Relaxed point defects in K8Sr8PbSn7HFCl38 (P1)

Each is one defect in a periodic cell, named by the atoms that it adds and removes. Nearby atoms may have rearranged, and its site needn't be the most stable one. Unless it was free, the lattice is the bulk crystal's, which may come from another functional.

One Sn vacancy (Cl76F2H2K16Pb2Sn13Sr16), relaxed in r2SCAN:
127
Lattice="8.5439 -0.0779 12.5143 0.2026 0.1561 -25.0486 17.1158 15.8763 25.0264" pbc="T T T"
Sn 2.408 0.634 -18.901
K 4.582 4.036 -16.912
Cl 2.315 1.871 -16.044
Cl 2.09 0.575 -12.666
F 4.898 2.688 -12.534
H 5.685 2.834 -12
Cl 9.211 5.508 -11.404
K 4.49 0.529 -10.501
Sr 8.746 0.464 -10.448
Cl 6.818 2.821 -10.353
Sr 8.71 4.428 -8.684
Cl 10.791 6.918 -8.686
Cl 8.366 1.477 -7.601
Cl 4.794 1.509 -7.47
Cl 10.657 3.915 -6.461
Sn 10.944 8.585 -6.456
Cl 6.836 4.475 -6.42
Sn 2.295 0.57 -6.348
Cl 12.704 6.909 -5.364
Cl 9.188 6.927 -5.215
K 13.134 11.85 -4.361
Sr 8.744 4.008 -4.253
K 4.463 3.92 -4.166
Cl 6.781 1.532 -4.122
Cl 10.74 9.741 -3.657
Cl 2.175 1.75 -3.642
Cl 6.747 5.782 -3.02
Cl 10.714 5.462 -2.485
Sr 8.718 7.926 -2.361
Sr 0.071 0.054 -2.304
K 13.1 7.878 -2.332
K 4.433 0.085 -2.196
Cl 8.321 2.856 -1.425
Cl 13.439 10.894 -1.318
F 4.648 3.074 -1.113
Pb 10.642 3.565 -0.3
Cl 15.419 7.959 -0.151
Cl 10.705 8.328 -0.179
Sn 15.213 12.531 -0.192
Cl 2.029 0.483 -0.12
Sn 5.796 4.445 0.008
Cl 9.099 5.361 1.067
Cl 17.783 13.502 1.13
K 13.119 8.6 1.922
Sr 17.369 8.286 1.969
Sr 8.673 0.296 2.089
K 4.354 0.379 2.063
Cl 6.477 2.859 2.096
Cl 15.4 10.895 2.058
Cl 10.636 2.605 2.55
Cl 15.241 6.613 3.335
Cl 10.66 6.791 3.791
Sr 8.618 4.355 3.885
Sr 17.315 12.344 3.902
Cl 19.285 14.881 3.915
K 12.951 4.436 4.16
Cl 8.205 1.432 4.792
Cl 16.914 9.414 4.769
Cl 4.687 1.44 5.041
Cl 13.39 9.497 4.986
Cl 10.53 3.814 6.084
Cl 6.726 4.4 6.089
Sn 15.129 7.78 6.061
Sn 10.841 8.477 6.077
Cl 19.218 11.88 6.087
Cl 15.407 12.438 6.128
Cl 12.595 6.764 7.107
Cl 21.278 14.797 7.22
Cl 9.084 6.837 7.311
Cl 17.733 14.871 7.416
K 13.013 11.837 8.191
Cl 15.373 9.458 8.322
Sr 17.31 11.914 8.312
Cl 6.607 1.425 8.368
Sr 8.623 3.937 8.352
Cl 10.637 9.641 8.824
Cl 6.634 5.723 9.498
Cl 15.305 13.7 9.626
Cl 10.67 5.419 10.071
K 12.973 7.863 10.12
Sr 8.614 7.809 10.199
Cl 19.233 13.454 10.16
Sr 17.286 15.935 10.169
K 21.615 15.768 10.289
Cl 8.24 2.791 11.062
Cl 16.88 10.805 11.116
Cl 13.327 10.825 11.211
Pb 10.704 3.586 12.333
Cl 15.294 7.844 12.349
Cl 10.62 8.302 12.334
Sn 19.471 11.758 12.352
Sn 15.083 12.45 12.35
Cl 23.988 15.839 12.379
H 12.612 4.659 13.372
Cl 21.207 13.437 13.463
Cl 17.683 13.407 13.616
Sr 17.252 8.223 14.493
K 12.976 8.482 14.462
Cl 15.309 10.783 14.565
Cl 10.559 2.492 15.145
Cl 19.236 10.523 15.079
Cl 15.156 6.484 15.768
Cl 23.881 14.55 15.904
Sr 17.223 12.256 16.421
Cl 19.173 14.763 16.403
K 12.817 4.368 16.54
K 21.514 12.406 16.519
Cl 16.817 9.318 17.284
Cl 13.297 9.417 17.52
Sn 15.027 7.696 18.633
Cl 19.133 11.8 18.601
Cl 15.327 12.346 18.649
Sn 23.689 15.71 18.636
Cl 21.143 14.78 19.799
Cl 17.605 14.812 19.943
Cl 15.279 9.353 20.821
Sr 17.235 11.857 20.833
Cl 15.206 13.601 22.138
Cl 19.136 13.385 22.696
Cl 16.788 10.728 23.609
Sn 19.349 11.698 24.889
Cl 23.892 15.83 24.915
Cl 21.108 13.318 26.049
Cl 19.127 10.448 27.625
Cl 23.776 14.425 28.388
K 21.411 12.316 29.078
Sn 23.575 15.641 31.168
